Relaxed structures from a DFT study of these cases:
- Zn in place of one Al atom in the top plane of the Al-terminated Al3Ti(110) surface
- Zn in place of one Al atom 1.1 Å below the Al-terminated Al3Ti(110) surface
- Zn in place of one Al atom 4.0 Å below the Al-terminated Al3Ti(110) surface
- Zn in place of one Al atom 5.4 Å below the Al-terminated Al3Ti(110) surface

They can include metastable forms, forms that only their symmetry keeps from distorting, and reference structures, such as a clean host or a free molecule. Many lattices were held, and may come from another functional. Learned potentials proposed many of the starting structures, and made any amorphous part.

A slab (41 Al, 12 Ti and 1 Zn atoms), relaxed in rev-vdW-DF2 with the first 18 atoms held:
54
Lattice="9.1961 0 0 -4.0263 7.6053 0 0 0 24.3" pbc="T T F"
Al 4.598 0 5.5
Al 6.992 1.268 5.5
Al 0.191 2.535 5.5
Al 2.585 3.803 5.5
Al 4.979 5.07 5.5
Al -1.823 6.338 5.5
Ti 0 0 6.854
Al 2.394 1.268 6.854
Ti 4.789 2.535 6.854
Al -2.013 3.803 6.854
Ti 0.381 5.07 6.854
Al 2.776 6.338 6.854
Al 4.598 0 8.209
Al 6.992 1.268 8.209
Al 0.191 2.535 8.209
Al 2.585 3.803 8.209
Al 4.979 5.07 8.209
Al -1.823 6.338 8.209
Al 9.194 0.001 9.565
Ti 2.394 1.268 9.637
Al 4.791 2.533 9.565
Ti -2.012 3.804 9.634
Al 0.381 5.07 9.562
Ti 2.774 6.337 9.634
Al 4.598 -0.001 10.936
Al 6.993 1.267 10.938
Al 0.191 2.535 10.936
Al 2.587 3.8 10.934
Al 4.979 5.07 10.932
Al -1.824 6.341 10.934
Ti 9.189 0 12.27
Al 2.394 1.267 12.33
Ti 4.795 2.534 12.269
Al -2.013 3.808 12.323
Ti 0.381 5.07 12.261
Al 2.775 6.332 12.323
Al 6.991 1.268 13.649
Al 0.191 2.54 13.638
Al 2.589 3.795 13.641
Al 4.978 5.07 13.634
Al -1.828 6.345 13.64
Al 0.571 7.6 13.638
Ti 2.393 1.267 15.045
Ti -2.008 3.825 15.024
Ti 2.769 6.315 15.025
Al 9.191 0.003 15.193
Al 4.792 2.532 15.192
Al 0.38 5.07 15.185
Al 4.636 0.005 16.292
Zn 6.991 1.267 16.282
Al 0.151 2.529 16.292
Al 2.566 3.8 16.292
Al 4.978 5.069 16.295
Al -1.806 6.339 16.291

A slab (41 Al, 12 Ti and 1 Zn atoms), relaxed in rev-vdW-DF2 with the first 18 atoms held:
54
Lattice="9.1961 0 0 -4.0263 7.6053 0 0 0 24.3" pbc="T T F"
Al 4.598 0 5.5
Al 6.992 1.268 5.5
Al 0.191 2.535 5.5
Al 2.585 3.803 5.5
Al 4.979 5.07 5.5
Al -1.823 6.338 5.5
Ti 0 0 6.854
Al 2.394 1.268 6.854
Ti 4.789 2.535 6.854
Al -2.013 3.803 6.854
Ti 0.381 5.07 6.854
Al 2.776 6.338 6.854
Al 4.598 0 8.209
Al 6.992 1.268 8.209
Al 0.191 2.535 8.209
Al 2.585 3.803 8.209
Al 4.979 5.07 8.209
Al -1.823 6.338 8.209
Al 0.001 0 9.564
Ti 2.395 1.268 9.639
Al 4.79 2.535 9.564
Ti -2.011 3.803 9.637
Al 0.383 5.07 9.559
Ti 2.776 6.338 9.637
Al 4.601 0 10.934
Al 6.995 1.268 10.934
Al 0.192 2.537 10.934
Al 2.587 3.805 10.934
Al 4.981 5.071 10.934
Al -1.82 6.337 10.934
Ti 0.003 0.001 12.264
Al 2.397 1.268 12.329
Ti 4.79 2.536 12.264
Al -2.009 3.805 12.329
Ti 0.383 5.071 12.258
Al 2.776 6.338 12.329
Al 6.994 1.269 13.639
Al 0.186 2.547 13.636
Al 2.582 3.816 13.636
Al 4.981 5.072 13.639
Al -1.815 6.327 13.636
Al 0.581 7.596 13.636
Ti 2.397 1.269 15.036
Ti 7.16 3.791 15.033
Ti 2.803 6.353 15.034
Al 0.01 0.006 15.191
Al 4.783 2.533 15.189
Zn 0.383 5.072 15.269
Al 6.995 1.27 16.288
Al 0.184 2.561 16.28
Al 2.573 3.826 16.28
Al 4.982 5.072 16.288
Al -1.806 6.319 16.28
Al 0.584 7.584 16.28

A slab (41 Al, 12 Ti and 1 Zn atoms), relaxed in rev-vdW-DF2 with the first 18 atoms held:
54
Lattice="9.1961 0 0 -4.0263 7.6053 0 0 0 24.3" pbc="T T F"
Al 4.598 0 5.5
Al 6.992 1.268 5.5
Al 0.191 2.535 5.5
Al 2.585 3.803 5.5
Al 4.979 5.07 5.5
Al -1.823 6.338 5.5
Ti 0 0 6.854
Al 2.394 1.268 6.854
Ti 4.789 2.535 6.854
Al -2.013 3.803 6.854
Ti 0.381 5.07 6.854
Al 2.776 6.338 6.854
Al 4.598 0 8.209
Al 6.992 1.268 8.209
Al 0.191 2.535 8.209
Al 2.585 3.803 8.209
Al 4.979 5.07 8.209
Al -1.823 6.338 8.209
Ti 2.39 1.265 9.636
Al 4.789 2.535 9.567
Ti -2.009 3.805 9.636
Al 0.387 5.072 9.565
Ti 2.775 6.338 9.627
Al 5.165 7.602 9.565
Al 6.994 1.255 10.936
Al 0.191 2.535 10.933
Al 2.583 3.815 10.937
Al 4.97 5.078 10.936
Al -1.822 6.337 10.933
Al 0.581 7.597 10.937
Ti 0.017 0.008 12.257
Al 2.405 1.272 12.327
Ti 4.788 2.534 12.265
Al 7.172 3.796 12.327
Ti 0.364 5.061 12.258
Zn 2.776 6.336 12.341
Al 6.996 1.25 13.634
Al 0.19 2.534 13.635
Al 2.581 3.818 13.636
Al 4.967 5.082 13.635
Al -1.823 6.337 13.635
Al 0.583 7.592 13.635
Ti 2.389 1.264 15.039
Ti -2.01 3.804 15.039
Ti 2.775 6.337 15.069
Al 4.788 2.535 15.176
Al 0.386 5.072 15.18
Al 5.163 7.601 15.179
Al 4.595 0.002 16.286
Al 6.99 1.271 16.286
Al 0.19 2.534 16.286
Al 2.585 3.797 16.288
Al 4.981 5.066 16.287
Al -1.823 6.337 16.286

A slab (41 Al, 12 Ti and 1 Zn atoms), relaxed in rev-vdW-DF2 with the first 18 atoms held:
54
Lattice="9.1961 0 0 -4.0263 7.6053 0 0 0 24.3" pbc="T T F"
Al 4.598 0 5.5
Al 6.992 1.268 5.5
Al 0.191 2.535 5.5
Al 2.585 3.803 5.5
Al 4.979 5.07 5.5
Al -1.823 6.338 5.5
Ti 0 0 6.854
Al 2.394 1.268 6.854
Ti 4.789 2.535 6.854
Al -2.013 3.803 6.854
Ti 0.381 5.07 6.854
Al 2.776 6.338 6.854
Al 4.598 0 8.209
Al 6.992 1.268 8.209
Al 0.191 2.535 8.209
Al 2.585 3.803 8.209
Al 4.979 5.07 8.209
Al -1.823 6.338 8.209
Al -0.006 0.033 9.57
Ti 2.406 1.264 9.623
Al 4.789 2.535 9.563
Ti 7.171 3.807 9.623
Al 0.387 5.037 9.57
Ti 2.775 6.338 9.635
Al 4.603 0.002 10.933
Al 7.014 1.28 10.933
Zn 0.191 2.536 10.921
Al 2.563 3.791 10.933
Al 4.974 5.069 10.932
Al -1.822 6.338 10.931
Al 2.374 1.287 12.309
Ti 4.788 2.536 12.26
Al -1.993 3.785 12.309
Ti 0.383 5.083 12.269
Al 2.776 6.338 12.324
Ti 5.167 7.594 12.269
Al 4.594 0.008 13.635
Al 6.997 1.266 13.635
Al 0.19 2.536 13.601
Al 2.579 3.807 13.636
Al 4.982 5.065 13.635
Al -1.823 6.339 13.63
Ti 2.393 1.27 15.031
Ti -2.014 3.804 15.03
Ti 2.775 6.34 15.039
Al -0.001 0.002 15.186
Al 4.787 2.538 15.18
Al 0.38 5.073 15.185
Al 4.595 0.005 16.285
Al 6.99 1.271 16.285
Al 0.189 2.538 16.265
Al 2.583 3.804 16.286
Al 4.979 5.07 16.285
Al -1.824 6.339 16.28
